Relaxed structures: Pm-3m TmIn3(100) on Fm-3m TaN(100)

1 cell of TmIn3(100) on 2 of TaN(100), with [001] along [001]; the film is strained by −3.6% and −3.6% in the plane and +3.7% along its normal. The learned potential PET-MAD placed the film on the substrate, for up to three pairs of terminations. DFT then relaxed up to 6 Å on each side of the interface, with the rest of the substrate held and the rest of the film rigid, and the same atoms of each slab alone.

The interface (9 In, 12 N, 12 Ta and 3 Tm atoms), relaxed in r2SCAN+rVV10:
36
Lattice="3.1032 3.1032 0 -3.1032 3.1032 0 0 0 40.32" pbc="T T F"
N -0.277 3.003 7.184
N 2.826 3.003 7.184
Ta 1.272 1.448 7.545
Ta 1.272 4.551 7.545
Ta -0.238 3.025 9.47
Ta 2.865 3.025 9.47
N 1.314 1.476 9.721
N 1.314 4.58 9.721
N -0.301 3.011 11.725
N 2.802 3.011 11.725
Ta 1.259 1.462 11.936
Ta 1.259 4.565 11.936
Ta -0.106 3.038 13.977
Ta 2.66 3.026 13.985
N 1.286 4.783 13.98
N 1.273 1.31 14.154
Ta 1.267 4.428 16.053
N -0.343 2.961 16.228
N 2.925 3.013 16.191
Ta 1.308 1.501 16.398
N 1.274 4.548 18.17
Ta 2.688 2.873 18.403
Ta -0.257 2.986 18.454
N 1.15 1.298 18.561
In 1.223 4.488 20.782
Tm 1.214 1.373 20.905
In -0.308 2.962 23.294
In 2.786 2.953 23.279
In 1.237 4.51 25.61
Tm 1.236 1.406 25.665
In -0.317 2.955 27.987
In 2.786 2.955 27.987
Tm 1.233 1.402 30.32
In 1.233 4.505 30.473
In -0.319 2.955 32.913
In 2.787 2.954 32.905

The strained slab of Pm-3m TmIn3(100) alone (9 In and 3 Tm atoms), relaxed in r2SCAN+rVV10:
12
Lattice="3.1032 3.1032 0 -3.1032 3.1032 0 0 0 25.6" pbc="T T F"
In 1.297 4.561 6.799
Tm 1.297 1.457 6.981
In -0.254 3.009 9.221
In 2.849 3.009 9.221
Tm 1.298 1.457 11.591
In 1.298 4.56 11.61
In -0.252 3.008 13.956
In 2.851 3.008 13.956
Tm 1.298 1.455 16.29
In 1.297 4.558 16.442
In -0.254 3.007 18.883
In 2.851 3.007 18.875

The interface (9 In, 12 N, 12 Ta and 3 Tm atoms), relaxed in r2SCAN+rVV10:
36
Lattice="3.1032 3.1032 0 -3.1032 3.1032 0 0 0 40.32" pbc="T T F"
N -0.277 3.003 7.026
N 2.826 3.003 7.026
Ta 1.272 1.448 7.387
Ta 1.272 4.551 7.387
Ta -0.238 3.025 9.312
Ta 2.865 3.025 9.312
N 1.314 1.476 9.564
N 1.314 4.58 9.564
N -0.301 3.011 11.567
N 2.802 3.011 11.567
Ta 1.259 1.462 11.778
Ta 1.259 4.565 11.778
Ta -0.062 3.096 13.802
Ta 0 6.005 13.766
N 1.42 1.478 13.967
N 1.607 4.523 13.977
N -0.224 3.11 15.993
N -0.053 6.05 15.989
Ta 1.328 1.558 16.201
Ta 1.476 4.497 16.182
Ta -0.068 2.977 18.229
Ta 2.969 3.045 18.249
N -1.616 4.529 18.363
N 1.416 4.6 18.367
In -0.073 3.007 21.221
In -0.073 6.112 21.22
In 1.48 4.557 23.449
Tm -1.622 4.556 23.767
In -0.078 3.008 26.018
In -0.077 6.111 26.015
Tm -1.633 4.561 28.343
In 1.47 4.561 28.343
In -0.083 3.014 30.747
In -0.084 6.118 30.749
Tm -1.637 4.564 33.077
In 1.466 4.564 33.198

The strained slab of Pm-3m TmIn3(100) alone (9 In and 3 Tm atoms), relaxed in r2SCAN+rVV10:
12
Lattice="3.1032 3.1032 0 -3.1032 3.1032 0 0 0 25.6" pbc="T T F"
In -0.232 2.99 6.829
In 2.871 2.99 6.831
In 1.319 4.542 9.175
Tm 1.319 1.439 9.356
In -0.232 2.991 11.667
In 2.871 2.991 11.666
Tm 1.32 1.44 14.026
In 1.32 4.543 14.026
In -0.232 2.996 16.43
In 2.869 2.997 16.432
Tm 1.317 1.443 18.76
In 1.316 4.546 18.881
